Relaxed surfaces of Ni3In2Sb (Cmcm)

Miller indices refer to the conventional cell with roughly a = 12.0 Å, b = 6.9 Å, c = 5.0 Å. A slab's termination, or an adsorbate's site, needn't be the most stable one. Unless it was free, the lattice is the bulk crystal's, which may come from another functional.

A (021) slab (24 In, 36 Ni and 12 Sb atoms), relaxed in r2SCAN:
72
Lattice="11.9152 0 0 0 12.2076 0 0 0 22.8206" pbc="T T F"
Sb 5.958 3.804 8.217
Sb 0 10.047 8.177
In 3.916 9.634 8.441
In 7.999 9.634 8.441
Sb 5.958 0.401 8.487
Ni 0 2.361 8.528
In 2.101 3.74 8.498
In 9.814 3.74 8.498
In 1.716 0.559 8.555
In 10.199 0.559 8.555
Ni 4.123 2.118 8.639
Ni 7.792 2.118 8.639
Ni 1.731 8.26 8.588
Ni 10.185 8.26 8.588
Ni 5.958 8.075 8.716
In 3.654 6.573 8.774
In 8.261 6.573 8.774
Sb 0 6.569 9.069
Ni 3.861 11.995 9.602
Ni 8.054 11.995 9.602
Ni 5.958 5.905 9.722
Ni 5.958 10.35 9.852
Ni 1.877 10.439 9.883
Ni 10.039 10.439 9.883
Ni 0 4.327 9.973
Ni 4.103 4.267 9.978
Ni 7.812 4.267 9.978
Sb 0 2.045 11.018
In 2.006 8.095 11.115
In 9.91 8.095 11.115
Ni 5.958 0.189 11.205
In 3.911 1.89 11.206
In 8.004 1.89 11.206
Sb 5.958 8.086 11.221
Ni 1.884 0.213 11.319
Ni 10.031 0.213 11.319
Ni 4.074 6.29 11.502
Ni 7.842 6.29 11.502
In 2.047 4.612 11.614
In 9.868 4.612 11.614
Ni 0 6.313 11.616
Sb 0 10.624 11.6
In 3.952 10.615 11.705
In 7.963 10.615 11.705
Sb 5.958 4.458 11.803
Ni 1.855 2.235 12.842
Ni 5.958 2.176 12.847
Ni 10.061 2.235 12.842
Ni 4.081 8.272 12.937
Ni 7.834 8.272 12.937
Ni 0 8.36 12.969
Ni 0 0.597 13.098
Ni 2.097 6.715 13.219
Ni 9.819 6.715 13.219
Sb 5.958 12.141 13.752
In 2.303 12.137 14.047
In 9.612 12.137 14.047
Ni 0 10.635 14.105
Ni 1.835 4.384 14.182
Ni 10.081 4.384 14.182
Ni 4.227 10.45 14.233
Ni 7.688 10.45 14.233
In 3.856 2.763 14.323
In 8.059 2.763 14.323
Ni 5.958 4.141 14.293
In 4.242 5.943 14.265
In 7.674 5.943 14.265
Sb 0 6.102 14.333
In 2.041 9.076 14.38
In 9.874 9.076 14.38
Sb 0 2.698 14.604
Sb 5.958 8.663 14.644

A (021) slab with H added as an adsorbate (1 H, 24 In, 36 Ni and 12 Sb atoms), relaxed in r2SCAN with the first 45 atoms held:
73
Lattice="11.9152 0 0 0 12.2076 0 0 0 22.8206" pbc="T T F"
Sb 0 10.047 6.927
Sb 5.958 3.804 6.967
Sb 5.958 0.401 7.237
In 2.101 3.74 7.248
In 9.814 3.74 7.248
In 3.916 9.634 7.19
In 7.999 9.634 7.19
In 1.716 0.559 7.305
In 10.199 0.559 7.305
Ni 0 2.361 7.278
Ni 1.731 8.26 7.338
Ni 10.185 8.26 7.338
Ni 4.123 2.118 7.389
Ni 7.792 2.118 7.389
In 3.654 6.573 7.524
In 8.261 6.573 7.524
Ni 5.958 8.075 7.466
Sb 0 6.569 7.819
Ni 3.861 11.995 8.352
Ni 8.054 11.995 8.352
Ni 5.958 5.905 8.472
Ni 5.958 10.35 8.602
Ni 1.877 10.439 8.633
Ni 10.039 10.439 8.633
Ni 0 4.327 8.723
Ni 4.103 4.267 8.728
Ni 7.812 4.267 8.728
Sb 0 2.045 9.768
In 2.006 8.095 9.865
In 9.91 8.095 9.865
Ni 5.958 0.189 9.955
In 3.911 1.89 9.956
In 8.004 1.89 9.956
Sb 5.958 8.086 9.971
Ni 1.884 0.213 10.069
Ni 10.031 0.213 10.069
Ni 4.074 6.29 10.252
Ni 7.842 6.29 10.252
Sb 0 10.624 10.35
In 2.047 4.612 10.364
In 9.868 4.612 10.364
Ni 0 6.313 10.366
In 3.952 10.615 10.455
In 7.963 10.615 10.455
Sb 5.958 4.458 10.553
Ni 5.957 2.174 11.598
Ni 1.847 2.251 11.593
Ni 10.068 2.252 11.593
Ni 4.091 8.271 11.686
Ni 7.824 8.272 11.686
Ni 0 8.367 11.725
Ni 11.914 0.598 11.924
Ni 2.101 6.728 11.962
Ni 9.814 6.729 11.963
Sb 5.957 12.138 12.503
In 2.387 12.17 12.752
In 9.525 12.172 12.751
Ni 1.859 4.427 12.931
Ni 10.056 4.427 12.931
Ni 0.002 10.591 12.859
Ni 5.957 4.147 13.04
In 4.242 5.948 13.018
In 7.672 5.948 13.017
Ni 4.232 10.441 12.985
Ni 7.683 10.441 12.985
In 3.854 2.774 13.074
In 8.06 2.775 13.073
Sb 0 6.123 13.088
In 2.057 9.076 13.129
In 9.859 9.079 13.126
Sb 0 2.79 13.333
Sb 5.957 8.66 13.409
H 11.911 12.051 13.408

A (021) slab with H added as an adsorbate (1 H, 24 In, 36 Ni and 12 Sb atoms), relaxed in r2SCAN with the first 45 atoms held:
73
Lattice="11.9152 0 0 0 12.2076 0 0 0 22.8206" pbc="T T F"
Sb 0 10.047 6.927
Sb 5.958 3.804 6.967
Sb 5.958 0.401 7.237
In 2.101 3.74 7.248
In 9.814 3.74 7.248
In 3.916 9.634 7.19
In 7.999 9.634 7.19
In 1.716 0.559 7.305
In 10.199 0.559 7.305
Ni 0 2.361 7.278
Ni 1.731 8.26 7.338
Ni 10.185 8.26 7.338
Ni 4.123 2.118 7.389
Ni 7.792 2.118 7.389
In 3.654 6.573 7.524
In 8.261 6.573 7.524
Ni 5.958 8.075 7.466
Sb 0 6.569 7.819
Ni 3.861 11.995 8.352
Ni 8.054 11.995 8.352
Ni 5.958 5.905 8.472
Ni 5.958 10.35 8.602
Ni 1.877 10.439 8.633
Ni 10.039 10.439 8.633
Ni 0 4.327 8.723
Ni 4.103 4.267 8.728
Ni 7.812 4.267 8.728
Sb 0 2.045 9.768
In 2.006 8.095 9.865
In 9.91 8.095 9.865
Ni 5.958 0.189 9.955
In 3.911 1.89 9.956
In 8.004 1.89 9.956
Sb 5.958 8.086 9.971
Ni 1.884 0.213 10.069
Ni 10.031 0.213 10.069
Ni 4.074 6.29 10.252
Ni 7.842 6.29 10.252
Sb 0 10.624 10.35
In 2.047 4.612 10.364
In 9.868 4.612 10.364
Ni 0 6.313 10.366
In 3.952 10.615 10.455
In 7.963 10.615 10.455
Sb 5.958 4.458 10.553
Ni 1.852 2.228 11.593
Ni 5.958 2.208 11.614
Ni 10.064 2.228 11.592
Ni 4.082 8.253 11.699
Ni 7.833 8.254 11.699
Ni -0.001 8.361 11.729
Ni 0 0.593 11.851
Ni 2.047 6.724 11.963
Ni 9.868 6.724 11.963
Sb 5.955 12.158 12.496
In 2.317 12.13 12.792
In 9.599 12.13 12.792
Ni 1.822 4.378 12.927
Ni 10.093 4.378 12.927
Ni 0 10.637 12.855
In 4.146 5.9 12.969
In 7.769 5.9 12.97
Ni 4.256 10.438 12.98
Ni 7.658 10.44 12.979
In 3.856 2.748 13.07
In 8.06 2.747 13.07
Ni 5.958 4.187 13.095
In 2.049 9.089 13.129
In 9.865 9.089 13.129
Sb 0 6.109 13.156
Sb 0 2.682 13.365
Sb 5.957 8.612 13.403
H 5.967 5.169 14.235

A (021) slab with S added as an adsorbate (24 In, 36 Ni, 1 S and 12 Sb atoms), relaxed in r2SCAN with the first 45 atoms held:
73
Lattice="11.9152 0 0 0 12.2076 0 0 0 22.8206" pbc="T T F"
Sb 0 10.047 6.927
Sb 5.958 3.804 6.967
Sb 5.958 0.401 7.237
In 2.101 3.74 7.248
In 9.814 3.74 7.248
In 3.916 9.634 7.19
In 7.999 9.634 7.19
In 1.716 0.559 7.305
In 10.199 0.559 7.305
Ni 0 2.361 7.278
Ni 1.731 8.26 7.338
Ni 10.185 8.26 7.338
Ni 4.123 2.118 7.389
Ni 7.792 2.118 7.389
In 3.654 6.573 7.524
In 8.261 6.573 7.524
Ni 5.958 8.075 7.466
Sb 0 6.569 7.819
Ni 3.861 11.995 8.352
Ni 8.054 11.995 8.352
Ni 5.958 5.905 8.472
Ni 5.958 10.35 8.602
Ni 1.877 10.439 8.633
Ni 10.039 10.439 8.633
Ni 0 4.327 8.723
Ni 4.103 4.267 8.728
Ni 7.812 4.267 8.728
Sb 0 2.045 9.768
In 2.006 8.095 9.865
In 9.91 8.095 9.865
Ni 5.958 0.189 9.955
In 3.911 1.89 9.956
In 8.004 1.89 9.956
Sb 5.958 8.086 9.971
Ni 1.884 0.213 10.069
Ni 10.031 0.213 10.069
Ni 4.074 6.29 10.252
Ni 7.842 6.29 10.252
Sb 0 10.624 10.35
In 2.047 4.612 10.364
In 9.868 4.612 10.364
Ni 0 6.313 10.366
In 3.952 10.615 10.455
In 7.963 10.615 10.455
Sb 5.958 4.458 10.553
Ni 5.958 2.166 11.603
Ni 1.845 2.272 11.589
Ni 10.07 2.272 11.589
Ni 4.098 8.271 11.69
Ni 7.818 8.271 11.69
Ni 0 8.379 11.696
Ni 0 0.613 11.885
Ni 2.104 6.719 11.959
Ni 9.812 6.719 11.959
Sb 5.958 12.12 12.499
In 2.415 0.024 12.807
In 9.5 0.024 12.807
Ni 1.901 4.452 12.938
Ni 10.014 4.452 12.938
Ni 0 10.552 12.902
Ni 5.958 4.146 13.04
In 4.253 5.955 13.019
In 7.662 5.955 13.019
Ni 4.207 10.44 12.983
Ni 7.708 10.44 12.983
In 3.862 2.769 13.089
In 8.054 2.769 13.089
Sb 0 6.156 13.105
In 2.054 9.064 13.123
In 9.861 9.064 13.123
Sb 0 2.875 13.316
Sb 5.958 8.686 13.41
S 0 0.094 14.146

A (021) slab with S added as an adsorbate (24 In, 36 Ni, 1 S and 12 Sb atoms), relaxed in r2SCAN with the first 45 atoms held:
73
Lattice="11.9152 0 0 0 12.2076 0 0 0 22.8206" pbc="T T F"
Sb 0 10.047 6.927
Sb 5.958 3.804 6.967
Sb 5.958 0.401 7.237
In 2.101 3.74 7.248
In 9.814 3.74 7.248
In 3.916 9.634 7.19
In 7.999 9.634 7.19
In 1.716 0.559 7.305
In 10.199 0.559 7.305
Ni 0 2.361 7.278
Ni 1.731 8.26 7.338
Ni 10.185 8.26 7.338
Ni 4.123 2.118 7.389
Ni 7.792 2.118 7.389
In 3.654 6.573 7.524
In 8.261 6.573 7.524
Ni 5.958 8.075 7.466
Sb 0 6.569 7.819
Ni 3.861 11.995 8.352
Ni 8.054 11.995 8.352
Ni 5.958 5.905 8.472
Ni 5.958 10.35 8.602
Ni 1.877 10.439 8.633
Ni 10.039 10.439 8.633
Ni 0 4.327 8.723
Ni 4.103 4.267 8.728
Ni 7.812 4.267 8.728
Sb 0 2.045 9.768
In 2.006 8.095 9.865
In 9.91 8.095 9.865
Ni 5.958 0.189 9.955
In 3.911 1.89 9.956
In 8.004 1.89 9.956
Sb 5.958 8.086 9.971
Ni 1.884 0.213 10.069
Ni 10.031 0.213 10.069
Ni 4.074 6.29 10.252
Ni 7.842 6.29 10.252
Sb 0 10.624 10.35
In 2.047 4.612 10.364
In 9.868 4.612 10.364
Ni 0 6.313 10.366
In 3.952 10.615 10.455
In 7.963 10.615 10.455
Sb 5.958 4.458 10.553
Ni 1.85 2.232 11.589
Ni 5.958 2.162 11.604
Ni 10.065 2.231 11.589
Ni 4.057 8.275 11.697
Ni 7.859 8.275 11.697
Ni 0 8.393 11.659
Ni 0 0.556 11.828
Ni 2.087 6.712 11.967
Ni 9.829 6.712 11.968
Sb 5.958 12.116 12.511
In 2.328 12.14 12.773
In 9.588 12.14 12.773
Ni 1.818 4.374 12.933
Ni 10.097 4.374 12.933
Ni 0 10.651 12.933
Ni 5.958 4.14 13.042
In 4.235 5.933 13.007
In 7.681 5.933 13.007
Ni 4.196 10.431 12.982
Ni 7.72 10.43 12.982
In 3.855 2.767 13.07
In 8.06 2.766 13.07
Sb 0 6.099 13.069
In 2.069 8.972 13.267
In 9.847 8.972 13.267
Sb 0 2.659 13.353
Sb 5.958 8.667 13.371
S 0.001 9.521 14.747

A (021) slab (24 In, 36 Ni and 12 Sb atoms), relaxed in HSE06+D4 with the first 45 atoms held:
72
Lattice="11.9152 0 0 0 12.2076 0 0 0 22.8206" pbc="T T F"
Sb 0 10.047 6.927
Sb 5.958 3.804 6.967
Sb 5.958 0.401 7.237
In 2.101 3.74 7.248
In 9.814 3.74 7.248
In 3.916 9.634 7.19
In 7.999 9.634 7.19
In 1.716 0.559 7.305
In 10.199 0.559 7.305
Ni 0 2.361 7.278
Ni 1.731 8.26 7.338
Ni 10.185 8.26 7.338
Ni 4.123 2.118 7.389
Ni 7.792 2.118 7.389
In 3.654 6.573 7.524
In 8.261 6.573 7.524
Ni 5.958 8.075 7.466
Sb 0 6.569 7.819
Ni 3.861 11.995 8.352
Ni 8.054 11.995 8.352
Ni 5.958 5.905 8.472
Ni 5.958 10.35 8.602
Ni 1.877 10.439 8.633
Ni 10.039 10.439 8.633
Ni 0 4.327 8.723
Ni 4.103 4.267 8.728
Ni 7.812 4.267 8.728
Sb 0 2.045 9.768
In 2.006 8.095 9.865
In 9.91 8.095 9.865
Ni 5.958 0.189 9.955
In 3.911 1.89 9.956
In 8.004 1.89 9.956
Sb 5.958 8.086 9.971
Ni 1.884 0.213 10.069
Ni 10.031 0.213 10.069
Ni 4.074 6.29 10.252
Ni 7.842 6.29 10.252
Sb 0 10.624 10.35
In 2.047 4.612 10.364
In 9.868 4.612 10.364
Ni 0 6.313 10.366
In 3.952 10.615 10.455
In 7.963 10.615 10.455
Sb 5.958 4.458 10.553
Ni 1.87 2.252 11.53
Ni 10.045 2.252 11.53
Ni 5.958 2.198 11.561
Ni 4.075 8.301 11.624
Ni 7.841 8.301 11.624
Ni 0 8.384 11.652
Ni 0 0.606 11.78
Ni 2.117 6.727 11.968
Ni 9.799 6.727 11.968
Sb 5.958 12.172 12.464
In 2.292 12.173 12.741
In 9.623 12.173 12.741
Sb 0 6.079 12.923
Ni 0 10.665 12.856
In 3.86 2.801 12.998
In 8.055 2.801 12.998
Ni 1.836 4.397 12.95
Ni 10.079 4.397 12.95
In 4.277 5.979 12.956
In 7.638 5.979 12.956
In 2.029 9.098 13.035
In 9.886 9.098 13.035
Ni 4.21 10.503 12.975
Ni 7.705 10.503 12.975
Ni 5.958 4.163 13.057
Sb 0 2.725 13.194
Sb 5.958 8.735 13.211

A (021) slab with H added as an adsorbate (1 H, 24 In, 36 Ni and 12 Sb atoms), relaxed in HSE06+D4 with the first 45 atoms held:
73
Lattice="11.9152 0 0 0 12.2076 0 0 0 22.8206" pbc="T T F"
Sb 0 10.047 6.927
Sb 5.958 3.804 6.967
Sb 5.958 0.401 7.237
In 2.101 3.74 7.248
In 9.814 3.74 7.248
In 3.916 9.634 7.19
In 7.999 9.634 7.19
In 1.716 0.559 7.305
In 10.199 0.559 7.305
Ni 0 2.361 7.278
Ni 1.731 8.26 7.338
Ni 10.185 8.26 7.338
Ni 4.123 2.118 7.389
Ni 7.792 2.118 7.389
In 3.654 6.573 7.524
In 8.261 6.573 7.524
Ni 5.958 8.075 7.466
Sb 0 6.569 7.819
Ni 3.861 11.995 8.352
Ni 8.054 11.995 8.352
Ni 5.958 5.905 8.472
Ni 5.958 10.35 8.602
Ni 1.877 10.439 8.633
Ni 10.039 10.439 8.633
Ni 0 4.327 8.723
Ni 4.103 4.267 8.728
Ni 7.812 4.267 8.728
Sb 0 2.045 9.768
In 2.006 8.095 9.865
In 9.91 8.095 9.865
Ni 5.958 0.189 9.955
In 3.911 1.89 9.956
In 8.004 1.89 9.956
Sb 5.958 8.086 9.971
Ni 1.884 0.213 10.069
Ni 10.031 0.213 10.069
Ni 4.074 6.29 10.252
Ni 7.842 6.29 10.252
Sb 0 10.624 10.35
In 2.047 4.612 10.364
In 9.868 4.612 10.364
Ni 0 6.313 10.366
In 3.952 10.615 10.455
In 7.963 10.615 10.455
Sb 5.958 4.458 10.553
Ni 1.862 2.266 11.534
Ni 10.053 2.265 11.534
Ni 5.958 2.192 11.558
Ni 4.083 8.301 11.621
Ni 7.832 8.301 11.62
Ni 0 8.395 11.667
Ni -0.001 0.601 11.839
Ni 2.12 6.746 11.968
Ni 9.796 6.746 11.968
Sb 5.958 12.166 12.464
In 2.368 12.202 12.706
In 9.546 12.201 12.705
Ni 1.876 4.438 12.949
Ni 10.039 4.438 12.949
Sb 0 6.083 12.918
Ni -0.001 10.629 12.87
In 3.861 2.798 13.001
In 8.054 2.798 13.001
In 4.279 5.978 12.954
In 7.637 5.979 12.954
In 2.047 9.097 13.037
In 9.867 9.096 13.038
Ni 4.215 10.492 12.979
Ni 7.7 10.492 12.979
Ni 5.958 4.16 13.053
Sb 0 2.831 13.166
Sb 5.957 8.724 13.227
H -0.001 12.12 13.335

A (021) slab with S added as an adsorbate (24 In, 36 Ni, 1 S and 12 Sb atoms), relaxed in HSE06+D4 with the first 45 atoms held:
73
Lattice="11.9152 0 0 0 12.2076 0 0 0 22.8206" pbc="T T F"
Sb 0 10.047 6.927
Sb 5.958 3.804 6.967
Sb 5.958 0.401 7.237
In 2.101 3.74 7.248
In 9.814 3.74 7.248
In 3.916 9.634 7.19
In 7.999 9.634 7.19
In 1.716 0.559 7.305
In 10.199 0.559 7.305
Ni 0 2.361 7.278
Ni 1.731 8.26 7.338
Ni 10.185 8.26 7.338
Ni 4.123 2.118 7.389
Ni 7.792 2.118 7.389
In 3.654 6.573 7.524
In 8.261 6.573 7.524
Ni 5.958 8.075 7.466
Sb 0 6.569 7.819
Ni 3.861 11.995 8.352
Ni 8.054 11.995 8.352
Ni 5.958 5.905 8.472
Ni 5.958 10.35 8.602
Ni 1.877 10.439 8.633
Ni 10.039 10.439 8.633
Ni 0 4.327 8.723
Ni 4.103 4.267 8.728
Ni 7.812 4.267 8.728
Sb 0 2.045 9.768
In 2.006 8.095 9.865
In 9.91 8.095 9.865
Ni 5.958 0.189 9.955
In 3.911 1.89 9.956
In 8.004 1.89 9.956
Sb 5.958 8.086 9.971
Ni 1.884 0.213 10.069
Ni 10.031 0.213 10.069
Ni 4.074 6.29 10.252
Ni 7.842 6.29 10.252
Sb 0 10.624 10.35
In 2.047 4.612 10.364
In 9.868 4.612 10.364
Ni 0 6.313 10.366
In 3.952 10.615 10.455
In 7.963 10.615 10.455
Sb 5.958 4.458 10.553
Ni 1.862 2.283 11.527
Ni 10.053 2.283 11.527
Ni 5.958 2.189 11.566
Ni 4.089 8.296 11.626
Ni 7.826 8.296 11.626
Ni 0 8.425 11.639
Ni 0 0.62 11.806
Ni 2.124 6.735 11.967
Ni 9.791 6.735 11.967
Sb 5.958 12.154 12.467
In 2.403 0.051 12.755
In 9.513 0.051 12.755
Sb 0 6.144 12.935
Ni 0 10.615 12.927
In 3.859 2.8 13.023
In 8.056 2.8 13.023
Ni 1.885 4.456 12.962
Ni 10.03 4.456 12.962
In 4.281 5.976 12.957
In 7.634 5.976 12.957
In 2.04 9.092 13.034
In 9.875 9.092 13.034
Ni 4.193 10.489 12.973
Ni 7.722 10.489 12.973
Ni 5.958 4.157 13.061
Sb 0 2.873 13.153
Sb 5.958 8.752 13.219
S 0 0.244 14.058
